Relaxed structures from a DFT study of gaseous GaMe2(OH2); name: aquadimethylgallium

They can include metastable forms and fragments. An ion may have rearranged or come apart. Learned potentials proposed many of the starting structures.

The neutral form of GaMe2(OH2) (2 C, 1 Ga, 8 H and 1 O atoms, doublet), relaxed in ωB97X-D3(BJ):
12
pbc="F F F"
Ga -0.172 -0.647 -0.59
C 1.547 -1.076 0.335
H 2.4 -1.077 -0.346
H 1.726 -0.34 1.125
H 1.485 -2.066 0.797
C -1.765 -0.133 0.511
H -1.463 0.555 1.308
H -2.186 -1.026 0.981
H -2.557 0.333 -0.079
O 0.408 1.657 -1.009
H 0.983 1.706 -1.781
H -0.405 2.113 -1.251

The cation of GaMe2(OH2) (2 C, 1 Ga, 8 H and 1 O atoms, charge +1, singlet), relaxed in ωB97X-D3(BJ):
12
pbc="F F F"
Ga -0.061 -0.234 0.212
C 1.486 -1.351 -0.007
H 1.55 -1.711 -1.036
H 2.394 -0.788 0.223
H 1.433 -2.213 0.66
C -1.747 0.336 0.933
H -1.645 1.32 1.397
H -2.098 -0.369 1.687
H -2.495 0.4 0.14
O 0.324 1.265 -1.156
H 1.106 1.321 -1.721
H -0.247 2.024 -1.331

The anion of GaMe2(OH2) (2 C, 1 Ga, 8 H and 1 O atoms, charge -1, singlet), relaxed in ωB97X-D3(BJ):
12
pbc="F F F"
Ga 0.097 0.174 -0.202
C 1.515 -1.258 0.309
H 2.477 -1.148 -0.202
H 1.694 -1.242 1.395
H 1.113 -2.254 0.068
C -1.342 -0.458 1.161
H -0.949 -0.317 2.18
H -1.532 -1.535 1.041
H -2.299 0.071 1.092
O -0.03 2.861 -2.558
H 0.204 2.101 -1.972
H -0.949 3.004 -2.31
